Relaxed structures from a DFT study of one Au atom on free-standing graphene with a six-atom hole (one ring)

They can include metastable forms and reference structures, such as a clean host or a free molecule. Learned potentials proposed many of the starting structures, and made any amorphous part.

A slab (AuC66, net moment 1 μB), relaxed in r2SCAN+rVV10:
67
Lattice="14.7285 0 0 -7.3642 12.7552 0 0 0 14" pbc="T T F"
C 3.638 0.707 0.015
C 6.126 0.701 0.016
C 8.6 0.701 0.017
C 11.088 0.707 0.015
C 4.89 1.41 0.016
C 7.363 1.403 0.017
C 9.836 1.41 0.017
C 2.508 1.482 0.013
C 12.218 1.482 0.015
C 2.45 2.85 0.015
C 4.899 2.825 0.016
C 7.363 2.824 0.018
C 9.827 2.825 0.019
C 12.276 2.85 0.018
C -0.001 2.942 0.016
C 3.685 3.55 0.016
C 6.136 3.53 0.017
C 8.59 3.53 0.019
C 11.041 3.55 0.02
C -1.223 3.566 0.019
C 1.22 3.565 0.017
C 6.136 4.942 0.017
C 8.59 4.942 0.02
C -1.225 4.988 0.021
C 1.223 4.989 0.019
C 3.68 4.968 0.017
C 11.046 4.968 0.021
C 7.363 5.641 0.018
C -2.461 5.686 0.022
C -0.001 5.693 0.021
C 2.458 5.686 0.018
C 4.907 5.662 0.017
C 9.819 5.662 0.021
C -2.463 7.1 0.022
C -0.001 7.114 0.021
C 2.46 7.1 0.019
C 4.906 7.073 0.017
C 7.363 7.059 0.018
C 9.82 7.073 0.021
C -3.693 7.799 0.021
C -1.231 7.815 0.022
C 1.228 7.815 0.02
C 3.69 7.799 0.017
C 6.142 7.763 0.017
C 8.584 7.763 0.019
C -3.701 9.224 0.019
C -1.234 9.227 0.02
C 1.231 9.227 0.019
C 3.698 9.223 0.016
C 6.141 9.176 0.015
C 8.585 9.176 0.017
C 7.363 9.816 0.015
C -4.935 9.931 0.017
C -2.478 9.931 0.019
C -0.002 9.929 0.019
C 2.475 9.931 0.017
C 4.932 9.931 0.015
C -5.03 11.332 0.015
C -2.512 11.341 0.017
C -0.001 11.348 0.017
C 2.509 11.341 0.016
C 5.027 11.331 0.013
Au 7.362 11.777 0.013
C -3.789 12.028 0.015
C -1.252 12.045 0.017
C 1.249 12.045 0.017
C 3.786 12.027 0.015

A slab (AuC66, net moment 1 μB), relaxed in r2SCAN+rVV10:
67
Lattice="14.7285 0 0 -7.3642 12.7552 0 0 0 14" pbc="T T F"
Au 13.867 0.521 0.027
C 3.68 0.732 0.035
C 6.129 0.738 0.039
C 8.566 0.747 0.038
C 11.004 0.765 0.033
C 2.525 1.466 0.029
C 4.903 1.452 0.034
C 7.344 1.454 0.037
C 9.781 1.472 0.036
C 12.17 1.503 0.03
C -0.078 2.769 0.025
C 2.418 2.832 0.024
C 4.883 2.865 0.028
C 7.335 2.878 0.033
C 9.782 2.882 0.034
C 12.226 2.882 0.03
C 1.145 3.496 0.023
C -1.244 3.551 0.028
C 3.654 3.565 0.023
C 6.112 3.584 0.029
C 8.554 3.591 0.034
C 11.002 3.587 0.033
C 1.189 4.945 0.024
C -1.24 4.973 0.031
C 3.657 4.989 0.021
C 6.114 5 0.026
C 8.562 5.003 0.033
C 11.023 5.002 0.035
C -2.469 5.693 0.035
C -0.016 5.679 0.029
C 2.428 5.684 0.022
C 4.883 5.71 0.022
C 7.339 5.709 0.029
C 9.8 5.707 0.035
C -2.46 7.107 0.039
C -0.003 7.108 0.033
C 2.45 7.115 0.025
C 4.895 7.132 0.023
C 7.347 7.133 0.03
C 9.812 7.117 0.038
C -3.684 7.816 0.041
C -1.225 7.817 0.039
C 1.221 7.825 0.031
C 6.126 7.848 0.026
C 8.582 7.822 0.035
C 3.678 7.85 0.025
C -3.67 9.235 0.042
C -1.217 9.232 0.042
C 1.23 9.243 0.036
C 8.593 9.241 0.037
C 3.699 9.293 0.028
C 6.143 9.284 0.028
C -4.901 9.949 0.041
C -2.448 9.943 0.043
C 0.005 9.946 0.041
C 7.379 9.874 0.032
C 2.461 9.969 0.033
C 4.932 10.055 0.027
C -4.83 11.318 0.039
C -2.446 11.355 0.042
C 0.002 11.371 0.042
C 2.459 11.381 0.036
C 4.949 11.478 0.029
C -3.68 12.064 0.04
C -1.224 12.077 0.042
C 1.222 12.087 0.04
C 3.689 12.096 0.033

A slab (AuC66, net moment 1 μB), relaxed in r2SCAN+rVV10:
67
Lattice="14.7285 0 0 -7.3642 12.7552 0 0 0 14" pbc="T T F"
C 3.708 0.732 0.034
C 6.163 0.719 0.026
C 8.609 0.709 0.015
C 11.077 0.699 0.01
C 12.337 1.318 0.014
C 4.941 1.441 0.03
C 7.389 1.424 0.02
C 9.847 1.414 0.013
C 2.557 1.478 0.038
C 12.319 2.74 0.02
C 2.486 2.847 0.036
C 7.392 2.849 0.018
C 9.848 2.827 0.014
C 0.039 2.921 0.034
C 4.94 2.853 0.028
C -1.198 3.512 0.029
C 11.086 3.503 0.017
C 1.252 3.554 0.036
C 3.718 3.561 0.03
C 6.17 3.563 0.02
C 8.617 3.553 0.014
C -1.215 4.948 0.029
C 11.066 4.946 0.019
C 1.24 4.974 0.032
C 3.704 4.98 0.024
C 6.163 4.979 0.015
C 8.608 4.971 0.012
C -2.447 5.663 0.025
C 0.006 5.663 0.031
C 2.471 5.679 0.026
C 4.927 5.689 0.015
C 7.384 5.688 0.01
C 9.837 5.68 0.015
C -2.458 7.085 0.025
C -0.003 7.087 0.027
C 2.459 7.088 0.019
C 4.918 7.103 0.009
C 7.372 7.117 0.007
C 9.815 7.112 0.015
C -3.684 7.806 0.021
C -1.228 7.796 0.026
C 1.221 7.793 0.021
C 3.681 7.793 0.01
C 6.147 7.822 0.005
C 8.576 7.851 0.01
C -3.688 9.231 0.023
C -1.229 9.212 0.025
C 1.213 9.205 0.017
C 3.661 9.208 0.006
C 6.143 9.245 0.003
C 8.532 9.3 0.012
C -2.459 9.931 0.026
C -0.006 9.918 0.021
C 2.44 9.914 0.01
C 4.885 9.914 0.002
C -4.924 9.964 0.02
C 7.308 10.026 0.007
C -4.817 11.33 0.027
C -2.438 11.344 0.028
C 0.003 11.342 0.02
C 2.44 11.323 0.009
C 4.828 11.292 0.003
C 1.225 12.049 0.015
C 3.663 12.03 0.006
C -3.662 12.064 0.031
C -1.212 12.057 0.026
Au 6.527 12.271 0.011

A slab (AuC66), relaxed in r2SCAN+rVV10:
67
Lattice="14.7285 0 0 -7.3642 12.7552 0 0 0 14" pbc="T T F"
C 3.67 0.716 6.993
C 6.144 0.707 7.012
C 8.618 0.7 7.031
C 11.116 0.7 7.039
C 4.915 1.419 6.994
C 7.381 1.408 7.019
C 9.859 1.401 7.036
C 12.361 1.354 7.033
C 2.525 1.475 6.969
C 2.467 2.843 6.957
C 4.92 2.833 6.983
C 7.381 2.827 7.015
C 9.843 2.816 7.033
C 12.305 2.768 7.02
C 0.016 2.925 6.969
C -1.213 3.535 6.994
C 3.699 3.55 6.966
C 6.153 3.539 6.998
C 8.609 3.531 7.026
C 11.072 3.514 7.028
C 1.231 3.557 6.957
C 8.601 4.949 7.026
C 11.055 4.946 7.026
C -1.228 4.965 6.996
C 1.226 4.976 6.965
C 3.688 4.965 6.971
C 6.147 4.952 7
C -2.459 5.674 7.015
C -0.006 5.676 6.982
C 2.457 5.675 6.97
C 4.913 5.664 6.989
C 7.372 5.658 7.018
C 9.824 5.667 7.031
C -2.471 7.095 7.021
C -0.011 7.096 6.995
C 2.449 7.085 6.986
C 4.905 7.075 7.001
C 7.363 7.079 7.026
C 9.807 7.093 7.036
C -3.702 7.813 7.034
C -1.241 7.805 7.013
C 1.216 7.798 6.996
C 3.676 7.784 6.999
C 6.135 7.776 7.019
C 8.572 7.809 7.038
C -3.715 9.239 7.037
C -1.246 9.221 7.021
C 1.214 9.212 7.012
C 3.667 9.2 7.015
C 6.128 9.187 7.029
C 8.546 9.245 7.043
C -2.481 9.932 7.03
C -0.014 9.922 7.02
C 2.449 9.915 7.019
C 4.892 9.899 7.027
C 7.316 9.923 7.041
C -4.95 9.979 7.042
C -2.492 11.345 7.024
C -0.004 11.341 7.025
C 2.476 11.326 7.032
C 4.933 11.296 7.038
C -5.005 11.383 7.033
Au 6.889 11.936 7.04
C -3.753 12.041 7.018
C -1.243 12.047 7.021
C 1.239 12.039 7.03
C 3.732 12.022 7.038
